Relaxed point defects in NiO2 (P-3m1)

Each is one defect in a periodic cell, named by the atoms that it adds and removes. Nearby atoms may have rearranged, and its site needn't be the most stable one. Unless it was free, the lattice is the bulk crystal's, which may come from another functional.

Ti in place of one Ni atom (Ni51O104Ti), loosely relaxed in r2SCAN+rVV10:
156
Lattice="9.7016 7.2015 0 11.0875 -4.801 -4.3349 0 9.6021 -8.6697" pbc="T T T"
Ti 11.089 4.803 -12.988
O 13.87 6.408 -12.062
O 15.24 8.803 -12.059
O 16.609 11.201 -12.055
O 11.083 6.491 -12.022
O 19.324 11.16 -12.025
O 11.088 3.2 -9.618
O 13.862 3.198 -9.614
O 6.933 5.596 -9.616
O 9.704 5.597 -9.618
O 12.472 5.599 -9.618
O 15.243 5.601 -9.619
O 5.551 7.995 -9.617
O 8.319 7.995 -9.616
O 11.089 8.001 -9.613
O 13.859 7.998 -9.617
O 16.631 8 -9.615
O 19.403 8.001 -9.617
O 6.936 10.395 -9.62
O 9.705 10.392 -9.617
O 12.476 10.394 -9.615
O 15.248 10.397 -9.614
O 18.015 10.397 -9.614
O 8.314 12.784 -9.622
O 11.094 12.783 -9.62
O 13.865 12.794 -9.615
O 12.488 15.192 -9.613
Ni 9.701 2.399 -8.67
Ni 12.474 2.4 -8.67
Ni 5.549 4.795 -8.668
Ni 8.318 4.796 -8.669
Ni 11.089 4.799 -8.668
Ni 13.859 4.799 -8.671
Ni 16.63 4.802 -8.673
Ni 4.17 7.192 -8.665
Ni 6.935 7.195 -8.668
Ni 9.705 7.197 -8.669
Ni 12.474 7.199 -8.67
Ni 15.245 7.199 -8.67
Ni 18.017 7.201 -8.669
Ni 2.806 9.6 -8.671
Ni 5.552 9.597 -8.672
Ni 8.319 9.595 -8.67
Ni 11.09 9.596 -8.666
Ni 13.862 9.597 -8.668
Ni 16.633 9.599 -8.665
Ni 4.164 12.005 -8.675
Ni 6.93 11.995 -8.672
Ni 9.704 11.989 -8.673
Ni 12.479 11.993 -8.668
Ni 8.3 14.376 -8.67
Ni 11.105 14.372 -8.668
O 8.317 1.599 -7.72
O 11.088 1.601 -7.724
O 13.859 1.6 -7.721
O 6.933 3.998 -7.72
O 9.703 3.999 -7.722
O 12.474 4 -7.722
O 15.245 4.003 -7.723
O 2.787 6.385 -7.717
O 5.552 6.394 -7.72
O 8.32 6.397 -7.722
O 11.089 6.398 -7.721
O 13.859 6.399 -7.724
O 16.631 6.401 -7.724
O 19.403 6.403 -7.723
O 1.462 8.757 -7.687
O 4.177 8.794 -7.719
O 6.936 8.796 -7.722
O 9.703 8.797 -7.72
O 12.476 8.798 -7.72
O 15.245 8.798 -7.721
O 5.545 11.199 -7.726
O 8.316 11.195 -7.724
O 11.091 11.197 -7.721
O 13.865 11.196 -7.721
O 6.916 13.59 -7.721
O 9.701 13.586 -7.726
O 11.085 -1.583 -5.279
O 13.869 -1.587 -5.288
O 6.922 0.808 -5.286
O 9.696 0.807 -5.285
O 12.47 0.809 -5.283
O 15.241 0.805 -5.283
O 5.542 3.206 -5.285
O 8.311 3.206 -5.285
O 11.083 3.207 -5.285
O 13.851 3.207 -5.285
O 16.61 3.209 -5.288
O 19.331 3.242 -5.311
O 1.385 5.601 -5.282
O 4.157 5.603 -5.281
O 6.928 5.605 -5.281
O 9.698 5.606 -5.282
O 12.467 5.607 -5.283
O 15.235 5.609 -5.287
O 18.001 5.617 -5.289
O 5.543 8.001 -5.282
O 8.314 8.003 -5.282
O 11.084 8.005 -5.282
O 13.854 8.006 -5.286
O 6.929 10.403 -5.284
O 9.7 10.403 -5.281
O 12.47 10.405 -5.285
Ni 9.68 -2.369 -4.336
Ni 12.487 -2.371 -4.335
Ni 8.307 0.01 -4.338
Ni 11.082 0.015 -4.333
Ni 13.856 0.009 -4.336
Ni 16.622 -0.002 -4.333
Ni 4.155 2.405 -4.34
Ni 6.925 2.407 -4.337
Ni 9.697 2.408 -4.34
Ni 12.467 2.409 -4.336
Ni 15.234 2.406 -4.336
Ni 17.982 2.403 -4.335
Ni -0.001 4.802 -4.335
Ni 2.771 4.802 -4.336
Ni 5.543 4.804 -4.335
Ni 8.313 4.805 -4.335
Ni 11.082 4.806 -4.336
Ni 13.852 4.808 -4.338
Ni 16.617 4.811 -4.341
Ni 4.158 7.202 -4.331
Ni 6.928 7.205 -4.334
Ni 9.699 7.205 -4.335
Ni 12.47 7.207 -4.336
Ni 15.238 7.209 -4.338
Ni 8.313 9.604 -4.335
Ni 11.087 9.604 -4.335
O 8.298 -3.189 -3.392
O 6.922 -0.791 -3.391
O 9.691 -0.778 -3.386
O 12.473 -0.78 -3.385
O 2.773 1.606 -3.391
O 5.54 1.607 -3.391
O 8.311 1.609 -3.391
O 11.082 1.611 -3.389
O 13.851 1.608 -3.388
O 1.385 4.003 -3.388
O 4.157 4.003 -3.39
O 6.928 4.005 -3.388
O 9.698 4.003 -3.392
O 12.468 4.008 -3.389
O 15.236 4.008 -3.39
O 5.545 6.403 -3.386
O 8.315 6.405 -3.386
O 11.085 6.406 -3.387
O 13.855 6.407 -3.39
O 6.926 8.806 -3.391
O 9.7 8.805 -3.386
O 1.455 0.839 -0.977
O 4.176 0.801 -0.954
O 9.703 5.52 -0.975
O 5.546 3.199 -0.95
O 6.917 5.595 -0.945

Ga in place of one Ni atom (GaNi23O48, charge -1), loosely relaxed in r2SCAN+rVV10:
72
Lattice="-8.3156 -4.801 0 0 -9.6021 0 -5.5438 0 8.6697" pbc="T T T"
Ni -6.922 -11.987 0
Ni -2.792 -9.601 -0.001
Ga -0.002 -9.601 0.001
Ni -1.398 -7.185 0.002
Ni -2.773 -4.802 0
O -8.318 -8.005 0.948
O -5.54 -3.196 0.95
O -8.318 -12.71 0.972
O -6.93 -10.386 0.952
O -4.174 -10.407 0.952
O -5.535 -8.009 0.951
O -2.782 -7.997 0.953
O -6.851 -5.648 0.967
O -4.148 -5.605 0.952
O -1.39 -5.585 0.955
O -2.787 -3.207 0.951
O -1.469 -0.846 0.969
O -9.701 -13.604 3.383
O -8.312 -11.198 3.387
O -5.543 -11.202 3.392
O -9.701 -8.802 3.387
O -6.928 -8.802 3.39
O -4.158 -8.802 3.391
O -8.315 -6.401 3.383
O -5.54 -6.406 3.389
O -2.772 -6.401 3.387
O -6.929 -4 3.385
O -4.158 -4 3.389
O -2.779 -1.602 3.39
Ni -9.701 -12.002 4.329
Ni -8.315 -9.601 4.335
Ni -5.544 -9.602 4.337
Ni -9.703 -7.201 4.331
Ni -6.93 -7.201 4.334
Ni -4.157 -7.202 4.337
Ni -8.316 -4.801 4.331
Ni -5.544 -4.801 4.332
Ni -2.772 -4.801 4.334
Ni -6.93 -2.4 4.334
Ni -4.159 -2.401 4.339
Ni -2.772 0 4.334
O -11.081 -12.801 5.278
O -9.702 -10.402 5.278
O -6.931 -10.402 5.284
O -11.088 -8.001 5.281
O -8.32 -7.997 5.278
O -5.545 -8.001 5.284
O -9.702 -5.6 5.278
O -6.932 -5.6 5.277
O -4.159 -5.601 5.281
O -8.317 -3.2 5.277
O -5.548 -3.205 5.281
O -4.159 -0.798 5.285
O -12.396 -13.556 7.698
O -11.077 -11.195 7.713
O -8.323 -11.205 7.716
O -12.472 -8.816 7.715
O -9.716 -8.795 7.715
O -7.012 -8.754 7.701
O -11.081 -6.405 7.717
O -8.328 -6.393 7.714
O -5.545 -6.397 7.721
O -9.689 -3.995 7.715
O -6.933 -4.015 7.715
O -5.546 -1.689 7.695
Ni -9.704 -12.001 8.668
Ni -11.089 -9.603 8.668
Ni -12.467 -7.216 8.665
Ni -9.702 -7.201 8.669
Ni -11.072 -4.8 8.668
Ni -5.546 -4.8 8.668
Ni -6.941 -2.414 8.668

Ga in place of one Ni atom (GaNi23O48, charge +1), loosely relaxed in r2SCAN+rVV10:
72
Lattice="-8.3156 -4.801 0 0 -9.6021 0 -5.5438 0 8.6697" pbc="T T T"
Ni -2.766 -9.536 0.029
Ni -1.444 -7.273 0.041
Ni -1.322 -2.468 0.005
Ni -8.287 -9.685 0.063
Ni -5.514 -9.621 0.059
Ni -2.738 -4.824 0.072
Ni -4.073 -2.393 0.062
O -6.943 -5.599 0.708
O -8.261 -8.027 0.939
O -5.547 -7.983 0.927
O -4.178 -5.617 0.934
O -5.497 -3.235 0.942
O -6.909 -10.475 1.011
O -4.099 -10.383 1.021
O -2.87 -7.958 0.95
O -1.371 -5.681 1.028
O -2.702 -3.183 1.02
O -8.745 -13.348 1.058
O -1.219 -9.839 1.087
O -9.727 -13.581 3.437
O -8.326 -11.189 3.398
O -5.554 -11.191 3.385
O -9.712 -8.782 3.397
O -6.948 -8.783 3.384
O -4.159 -8.785 3.398
O -8.332 -6.378 3.399
O -5.557 -6.395 3.386
O -2.782 -6.386 3.399
O -6.951 -3.982 3.389
O -4.165 -3.98 3.384
O -2.783 -1.57 3.408
Ni -6.941 -11.988 4.341
Ni -8.329 -9.581 4.342
Ni -5.559 -9.585 4.32
Ni -9.717 -7.179 4.347
Ni -6.945 -7.184 4.338
Ni -4.169 -7.183 4.341
Ni -5.556 -4.787 4.325
Ni -2.785 -4.782 4.342
Ni -4.172 -2.385 4.34
Ni -11.103 -14.38 4.371
Ni -9.713 -11.979 4.358
Ni -8.329 -4.78 4.356
O -11.097 -12.768 5.3
O -9.716 -10.375 5.297
O -6.934 -10.379 5.286
O -11.106 -7.985 5.289
O -8.335 -7.98 5.283
O -5.56 -7.994 5.285
O -9.712 -5.584 5.309
O -6.934 -5.581 5.286
O -4.175 -5.583 5.281
O -8.32 -3.177 5.301
O -5.555 -3.197 5.273
O -4.195 -0.78 5.299
O -12.254 -13.471 7.55
O -5.552 -1.848 7.547
O -7.08 -8.732 7.57
O -11.067 -6.412 7.632
O -12.451 -8.92 7.747
O -9.729 -8.842 7.723
O -8.286 -6.366 7.736
O -11.016 -11.204 7.777
O -8.229 -11.176 7.821
O -5.53 -6.509 7.831
O -6.899 -4.061 7.792
O -9.586 -3.971 7.755
Ga -5.455 -9.648 7.922
Ni -12.454 -7.248 8.585
Ni -9.727 -7.191 8.628
Ni -11.038 -4.799 8.594
Ni -12.37 -12.017 8.664

Ga in place of one Ni atom (GaNi23O48, atomic moments summing to 0.9 μB), loosely relaxed in r2SCAN+rVV10:
72
Lattice="-8.3156 -4.801 0 0 -9.6021 0 -5.5438 0 8.6697" pbc="T T T"
Ni -6.838 -11.999 -0.001
Ni -5.52 -9.617 0.032
Ni -2.798 -9.547 0.009
Ni -4.088 -2.386 0.047
Ni -1.326 -2.435 0.033
Ni -8.292 -9.675 0.07
Ni -1.456 -7.288 0.054
Ni -2.74 -4.814 0.084
O -6.924 -5.606 0.741
O -5.553 -7.973 0.927
O -4.177 -5.61 0.945
O -5.48 -3.219 0.941
O -8.777 -13.48 1.032
O -6.894 -10.446 0.999
O -4.12 -10.381 1.004
O -8.257 -8.017 0.953
O -2.89 -7.975 0.956
O -1.371 -5.683 1.041
O -2.707 -3.179 1.032
O -1.341 -9.954 1.111
O -9.722 -13.582 3.435
O -8.32 -11.194 3.391
O -5.547 -11.193 3.382
O -9.708 -8.784 3.391
O -6.937 -8.781 3.378
O -4.153 -8.785 3.398
O -8.325 -6.378 3.394
O -5.548 -6.394 3.388
O -2.776 -6.388 3.401
O -6.944 -3.984 3.387
O -4.158 -3.986 3.388
O -2.779 -1.573 3.404
Ni -6.934 -11.99 4.337
Ni -8.321 -9.583 4.33
Ni -5.552 -9.587 4.318
Ni -9.711 -7.182 4.34
Ni -6.939 -7.185 4.334
Ni -4.163 -7.185 4.344
Ni -5.549 -4.788 4.327
Ni -2.777 -4.784 4.342
Ni -4.166 -2.388 4.337
Ni -11.097 -14.382 4.367
Ni -9.707 -11.98 4.357
Ni -8.323 -4.782 4.351
O -11.091 -12.773 5.3
O -9.7 -10.373 5.288
O -6.93 -10.381 5.277
O -11.098 -7.985 5.286
O -8.328 -7.983 5.275
O -5.556 -7.995 5.283
O -9.705 -5.587 5.303
O -6.931 -5.583 5.284
O -4.169 -5.584 5.285
O -8.313 -3.18 5.298
O -5.55 -3.197 5.273
O -4.187 -0.785 5.292
O -12.265 -13.47 7.56
O -7.098 -8.74 7.57
O -11.071 -6.404 7.636
O -5.556 -1.812 7.569
O -10.927 -11.151 7.712
O -12.467 -8.906 7.736
O -9.733 -8.813 7.706
O -8.282 -6.361 7.75
O -8.229 -11.179 7.807
O -5.555 -6.515 7.85
O -9.588 -3.974 7.755
O -6.906 -4.034 7.812
Ga -5.453 -9.618 7.973
Ni -12.456 -7.24 8.592
Ni -9.731 -7.184 8.633
Ni -11.039 -4.79 8.603

Al in place of one Ni atom (AlNi23O48, charge +1), loosely relaxed in r2SCAN+rVV10:
72
Lattice="-8.3156 -4.801 0 0 -9.6021 0 -5.5438 0 8.6697" pbc="T T T"
Ni -8.288 -9.669 0.017
Ni -5.509 -9.611 0.005
Ni -2.745 -9.535 0.01
Ni -1.431 -7.264 0.013
Ni -2.745 -4.827 0.01
Ni -4.086 -2.391 0.02
O -6.922 -5.607 0.773
O -8.276 -8.025 0.913
O -5.536 -7.991 0.892
O -2.86 -7.953 0.915
O -4.163 -5.615 0.895
O -5.504 -3.22 0.919
O -6.902 -10.448 0.962
O -4.107 -10.38 0.977
O -1.378 -5.659 0.978
O -2.717 -3.2 0.966
O -8.736 -13.296 1.102
O -1.189 -9.807 1.109
O -8.331 -11.199 3.409
O -5.556 -11.195 3.395
O -9.712 -8.789 3.404
O -6.946 -8.79 3.396
O -4.159 -8.793 3.412
O -8.332 -6.382 3.408
O -5.553 -6.4 3.396
O -2.778 -6.397 3.412
O -6.951 -3.99 3.401
O -4.165 -3.99 3.39
O -2.78 -1.577 3.412
O -9.726 -13.586 3.458
Ni -5.558 -9.592 4.339
Ni -6.942 -7.19 4.347
Ni -5.555 -4.792 4.335
Ni -2.784 -4.789 4.349
Ni -4.171 -2.39 4.344
Ni -11.104 -14.39 4.383
Ni -9.715 -11.987 4.377
Ni -6.941 -11.993 4.35
Ni -8.328 -9.59 4.351
Ni -9.715 -7.187 4.355
Ni -4.169 -7.191 4.353
Ni -8.328 -4.788 4.37
O -11.102 -12.78 5.319
O -9.718 -10.38 5.309
O -6.94 -10.388 5.292
O -11.105 -7.991 5.294
O -8.332 -7.988 5.293
O -5.56 -7.994 5.293
O -9.711 -5.595 5.321
O -6.931 -5.587 5.298
O -4.174 -5.588 5.291
O -8.317 -3.184 5.317
O -5.553 -3.2 5.282
O -4.19 -0.794 5.303
O -12.376 -13.525 7.626
O -6.978 -8.778 7.613
O -11.08 -6.403 7.626
O -5.564 -1.721 7.62
O -11.026 -11.207 7.73
O -12.454 -8.885 7.706
O -9.702 -8.841 7.684
O -8.279 -6.381 7.688
O -6.897 -4.051 7.733
O -9.62 -3.975 7.712
O -8.234 -11.175 7.791
O -5.528 -6.492 7.793
Al -5.455 -9.654 8.277
Ni -12.377 -12 8.637
Ni -12.459 -7.232 8.584
Ni -9.721 -7.19 8.593
Ni -11.053 -4.797 8.59
Ni -6.883 -2.481 8.637

Al in place of one Ni atom (AlNi51O104, charge -1), relaxed in r2SCAN+rVV10:
156
Lattice="9.7016 7.2015 0 11.0875 -4.801 -4.3349 0 9.6021 -8.6697" pbc="T T T"
O 11.087 6.429 -12.056
O 13.86 6.402 -12.057
O 15.243 8.802 -12.058
O 16.621 11.2 -12.054
O 19.378 11.19 -12.056
O 11.087 3.2 -9.62
O 13.863 3.199 -9.616
O 6.928 5.602 -9.618
O 9.7 5.603 -9.62
O 12.472 5.603 -9.621
O 15.244 5.602 -9.618
O 5.544 8.001 -9.617
O 8.314 8.003 -9.617
O 11.086 8.007 -9.615
O 13.858 8.003 -9.618
O 16.629 8.002 -9.616
O 19.403 8.001 -9.617
O 6.931 10.401 -9.617
O 9.701 10.403 -9.614
O 12.471 10.402 -9.615
O 15.243 10.402 -9.616
O 18.013 10.4 -9.616
O 8.314 12.795 -9.618
O 11.088 12.795 -9.618
O 13.859 12.802 -9.616
O 12.475 15.202 -9.618
Ni 9.7 2.402 -8.674
Ni 12.474 2.401 -8.674
Ni 5.541 4.803 -8.67
Ni 8.314 4.802 -8.674
Ni 11.086 4.803 -8.677
Ni 13.858 4.802 -8.675
Ni 16.63 4.802 -8.672
Ni 4.154 7.205 -8.668
Ni 6.927 7.204 -8.67
Ni 9.7 7.204 -8.673
Ni 12.47 7.204 -8.674
Ni 15.243 7.203 -8.671
Ni 18.016 7.202 -8.67
Ni 2.769 9.603 -8.671
Ni 5.541 9.604 -8.67
Ni 8.314 9.605 -8.669
Ni 11.085 9.606 -8.667
Ni 13.857 9.604 -8.67
Ni 16.629 9.603 -8.669
Ni 4.155 12.002 -8.672
Ni 6.929 12.006 -8.67
Ni 9.7 12.008 -8.67
Ni 12.47 12.008 -8.668
Ni 8.316 14.407 -8.67
Ni 11.086 14.407 -8.67
O 8.315 1.602 -7.724
O 11.087 1.602 -7.727
O 13.859 1.601 -7.724
O 6.929 4.002 -7.724
O 9.701 4.002 -7.727
O 12.472 4.003 -7.728
O 15.243 4.003 -7.725
O 2.778 6.397 -7.72
O 5.544 6.402 -7.723
O 8.316 6.402 -7.725
O 11.086 6.402 -7.727
O 13.856 6.402 -7.726
O 16.629 6.403 -7.725
O 19.403 6.403 -7.723
O 1.41 8.789 -7.722
O 4.166 8.8 -7.72
O 6.931 8.802 -7.722
O 9.7 8.802 -7.721
O 12.472 8.802 -7.723
O 15.242 8.802 -7.723
O 5.542 11.202 -7.722
O 8.314 11.203 -7.721
O 11.087 11.205 -7.72
O 13.86 11.203 -7.722
O 6.922 13.598 -7.72
O 9.701 13.604 -7.722
O 11.087 -1.601 -5.282
O 13.866 -1.594 -5.285
O 6.928 0.801 -5.282
O 9.701 0.798 -5.284
O 12.473 0.8 -5.283
O 15.246 0.802 -5.282
O 5.546 3.201 -5.282
O 8.316 3.201 -5.282
O 11.088 3.201 -5.283
O 13.857 3.201 -5.283
O 16.622 3.204 -5.284
O 19.377 3.214 -5.283
O 1.386 5.6 -5.282
O 4.16 5.6 -5.28
O 6.932 5.601 -5.279
O 9.702 5.602 -5.278
O 12.472 5.602 -5.279
O 15.244 5.602 -5.282
O 18.01 5.606 -5.285
O 5.545 8 -5.28
O 8.317 8.001 -5.277
O 11.087 8.001 -5.277
O 13.859 8.001 -5.281
O 6.93 10.402 -5.281
O 9.702 10.401 -5.279
O 12.473 10.401 -5.281
Ni 9.702 -2.404 -4.335
Ni 12.473 -2.404 -4.335
Ni 5.545 -0.002 -4.335
Ni 8.318 -0.004 -4.336
Ni 11.088 -0.005 -4.334
Ni 13.858 -0.003 -4.335
Ni 16.632 0.001 -4.333
Ni 4.16 2.4 -4.337
Ni 6.931 2.399 -4.335
Ni 9.703 2.398 -4.337
Ni 12.474 2.398 -4.335
Ni 15.247 2.399 -4.334
Ni 18.018 2.401 -4.334
Ni 0 4.801 -4.335
Ni 2.773 4.8 -4.336
Ni 5.546 4.8 -4.334
Ni 8.318 4.799 -4.331
Ni 11.088 4.799 -4.332
Ni 13.861 4.799 -4.335
Ni 16.634 4.799 -4.336
Ni 4.159 7.201 -4.333
Ni 6.931 7.201 -4.33
Ni 9.703 7.201 -4.328
Ni 12.474 7.201 -4.331
Ni 8.315 9.602 -4.332
Ni 11.089 9.601 -4.331
O 8.313 -3.199 -3.386
O 6.929 -0.799 -3.388
O 9.7 -0.791 -3.386
O 12.474 -0.792 -3.386
O 2.776 1.603 -3.389
O 5.545 1.601 -3.389
O 8.317 1.602 -3.39
O 11.087 1.6 -3.39
O 13.856 1.602 -3.387
O 1.386 4.003 -3.389
O 4.159 4.001 -3.39
O 6.931 4 -3.387
O 9.703 3.996 -3.389
O 12.474 4 -3.388
O 15.244 4.002 -3.388
O 5.545 6.4 -3.386
O 8.316 6.401 -3.384
O 11.089 6.401 -3.385
O 13.86 6.401 -3.388
O 6.926 8.805 -3.389
O 9.702 8.803 -3.385
O 4.167 0.803 -0.951
O 1.41 0.813 -0.95
O 5.544 3.201 -0.947
O 6.928 5.601 -0.947
O 9.701 5.574 -0.949
Al -0.001 0 0

Cu in place of one Ni atom (CuNi23O48, charge +1), relaxed in r2SCAN+rVV10:
72
Lattice="-8.3156 -4.801 0 0 -9.6021 0 -5.5438 0 8.6697" pbc="T T T"
Ni -6.921 -11.993 0.006
Ni -8.315 -9.601 0.012
Ni -5.543 -9.603 0.011
Ni -2.784 -9.602 0.017
Ni -6.923 -7.212 0.018
Ni -4.156 -7.201 0.012
Ni -1.392 -7.192 0.01
Cu -8.313 -4.8 0.018
Ni -5.53 -4.801 0.01
Ni -2.772 -4.802 0.011
Ni -4.159 -2.401 0.011
Ni -1.392 -2.412 0.021
O -8.314 -12.779 0.96
O -6.93 -10.405 0.956
O -4.161 -10.403 0.96
O -8.314 -8.008 0.967
O -5.543 -8.002 0.959
O -2.776 -7.997 0.963
O -6.907 -5.61 0.968
O -4.158 -5.6 0.958
O -1.386 -5.602 0.957
O -5.541 -3.198 0.959
O -2.775 -3.203 0.96
O -1.41 -0.811 0.973
O -9.699 -13.602 3.401
O -8.317 -11.207 3.398
O -5.543 -11.204 3.392
O -9.699 -8.802 3.398
O -6.929 -8.802 3.394
O -4.155 -8.802 3.394
O -8.314 -6.399 3.4
O -5.547 -6.398 3.393
O -2.769 -6.403 3.399
O -6.93 -4.002 3.4
O -4.156 -4.002 3.395
O -2.763 -1.598 3.393
Ni -11.087 -9.601 4.344
Ni -8.315 -9.603 4.343
Ni -5.543 -9.602 4.339
Ni -9.7 -7.201 4.346
Ni -6.929 -7.2 4.344
Ni -4.159 -7.2 4.341
Ni -11.087 -4.801 4.344
Ni -8.315 -4.8 4.349
Ni -5.543 -4.8 4.345
Ni -6.929 -2.4 4.345
Ni -4.156 -2.399 4.338
Ni -9.701 -12.002 4.35
O -11.095 -12.803 5.293
O -9.702 -10.4 5.293
O -6.929 -10.4 5.288
O -11.088 -7.999 5.288
O -8.312 -8.003 5.292
O -5.544 -8.002 5.287
O -9.703 -5.6 5.294
O -6.929 -5.6 5.294
O -4.159 -5.6 5.29
O -8.315 -3.198 5.297
O -5.541 -3.195 5.289
O -4.16 -0.8 5.286
O -12.45 -13.594 7.728
O -11.085 -11.202 7.732
O -8.316 -11.205 7.74
O -12.472 -8.8 7.738
O -9.699 -8.803 7.738
O -6.946 -8.796 7.734
O -11.082 -6.406 7.735
O -8.313 -6.402 7.735
O -5.543 -6.397 7.731
O -9.698 -4.001 7.733
O -6.928 -3.998 7.739
O -5.544 -1.619 7.742

Cu in place of one Ni atom (CuNi51O104, charge -1, atomic moments summing to 1.9 μB), relaxed in r2SCAN+rVV10:
156
Lattice="9.7016 7.2015 0 11.0875 -4.801 -4.3349 0 9.6021 -8.6697" pbc="T T T"
O 13.866 6.404 -12.056
O 15.242 8.804 -12.057
O 16.613 11.198 -12.054
O 11.087 6.49 -12.04
O 19.326 11.16 -12.039
O 11.088 3.199 -9.621
O 13.862 3.198 -9.617
O 6.93 5.598 -9.618
O 9.701 5.6 -9.621
O 12.473 5.6 -9.622
O 15.244 5.601 -9.618
O 5.549 7.998 -9.618
O 8.317 7.999 -9.617
O 11.088 8.002 -9.616
O 13.859 8 -9.617
O 16.63 8 -9.615
O 19.403 8 -9.616
O 6.936 10.397 -9.618
O 9.704 10.397 -9.614
O 12.474 10.396 -9.614
O 15.245 10.399 -9.615
O 18.014 10.398 -9.617
O 8.316 12.784 -9.619
O 11.09 12.783 -9.618
O 13.862 12.796 -9.617
O 12.483 15.196 -9.62
Ni 9.701 2.401 -8.673
Ni 12.474 2.401 -8.673
Ni 5.544 4.799 -8.669
Ni 8.316 4.799 -8.674
Ni 11.087 4.8 -8.677
Ni 13.859 4.801 -8.674
Ni 16.631 4.801 -8.671
Ni 4.161 7.199 -8.669
Ni 6.931 7.2 -8.67
Ni 9.703 7.201 -8.672
Ni 12.472 7.201 -8.673
Ni 15.244 7.201 -8.67
Ni 18.017 7.202 -8.669
Ni 2.786 9.6 -8.672
Ni 5.547 9.6 -8.67
Ni 8.317 9.6 -8.668
Ni 11.088 9.6 -8.667
Ni 13.859 9.6 -8.669
Ni 16.631 9.601 -8.668
Ni 4.16 12.003 -8.67
Ni 6.93 12 -8.669
Ni 9.702 11.999 -8.668
Ni 12.475 12 -8.668
Ni 8.309 14.392 -8.67
Ni 11.095 14.391 -8.67
O 8.317 1.6 -7.723
O 11.087 1.602 -7.726
O 13.859 1.601 -7.724
O 6.932 4 -7.722
O 9.703 4.001 -7.727
O 12.472 4.002 -7.728
O 15.244 4.003 -7.724
O 2.787 6.391 -7.719
O 5.549 6.397 -7.722
O 8.318 6.398 -7.725
O 11.088 6.398 -7.726
O 13.858 6.4 -7.725
O 16.63 6.402 -7.724
O 19.403 6.403 -7.722
O 1.461 8.758 -7.706
O 4.174 8.792 -7.719
O 6.935 8.797 -7.72
O 9.703 8.798 -7.72
O 12.475 8.798 -7.721
O 15.245 8.799 -7.721
O 5.544 11.198 -7.721
O 8.315 11.197 -7.72
O 11.091 11.199 -7.718
O 13.864 11.198 -7.72
O 6.916 13.593 -7.719
O 9.702 13.594 -7.719
O 11.087 -1.591 -5.285
O 13.873 -1.59 -5.286
O 6.924 0.806 -5.284
O 9.698 0.804 -5.286
O 12.474 0.806 -5.285
O 15.244 0.806 -5.284
O 5.544 3.204 -5.283
O 8.314 3.205 -5.283
O 11.086 3.205 -5.285
O 13.854 3.206 -5.284
O 16.615 3.211 -5.285
O 19.328 3.245 -5.298
O 1.386 5.6 -5.282
O 4.159 5.601 -5.28
O 6.931 5.603 -5.279
O 9.701 5.605 -5.279
O 12.47 5.605 -5.28
O 15.24 5.606 -5.283
O 18.001 5.613 -5.286
O 5.545 8 -5.28
O 8.317 8.001 -5.276
O 11.086 8.002 -5.277
O 13.857 8.003 -5.282
O 6.93 10.402 -5.28
O 9.701 10.401 -5.278
O 12.472 10.403 -5.281
Ni 9.694 -2.387 -4.335
Ni 12.48 -2.388 -4.335
Ni 5.543 0.002 -4.335
Ni 8.314 0.003 -4.337
Ni 11.087 0.004 -4.337
Ni 13.858 0.003 -4.335
Ni 16.629 0 -4.334
Ni 4.158 2.402 -4.336
Ni 6.929 2.403 -4.335
Ni 9.701 2.403 -4.338
Ni 12.472 2.403 -4.336
Ni 15.242 2.403 -4.335
Ni 18.003 2.402 -4.333
Ni 0 4.801 -4.334
Ni 2.772 4.801 -4.335
Ni 5.545 4.802 -4.334
Ni 8.317 4.803 -4.331
Ni 11.086 4.802 -4.332
Ni 13.858 4.803 -4.335
Ni 16.628 4.805 -4.335
Ni 4.159 7.202 -4.333
Ni 6.93 7.202 -4.33
Ni 9.702 7.203 -4.327
Ni 12.473 7.204 -4.331
Ni 8.315 9.602 -4.331
Ni 11.088 9.602 -4.331
O 8.306 -3.193 -3.385
O 6.927 -0.793 -3.388
O 9.698 -0.779 -3.386
O 12.473 -0.781 -3.386
O 2.775 1.604 -3.388
O 5.544 1.605 -3.389
O 8.315 1.607 -3.39
O 11.085 1.606 -3.391
O 13.853 1.606 -3.387
O 1.386 4.003 -3.387
O 4.159 4.003 -3.389
O 6.93 4.003 -3.387
O 9.701 4.001 -3.389
O 12.472 4.004 -3.388
O 15.239 4.005 -3.387
O 5.545 6.402 -3.385
O 8.316 6.403 -3.382
O 11.088 6.403 -3.384
O 13.859 6.405 -3.387
O 6.927 8.805 -3.387
O 9.701 8.804 -3.383
O 1.463 0.844 -0.965
O 4.176 0.805 -0.95
O 9.702 5.513 -0.966
O 5.547 3.199 -0.947
O 6.923 5.598 -0.948
Cu 0 0 0
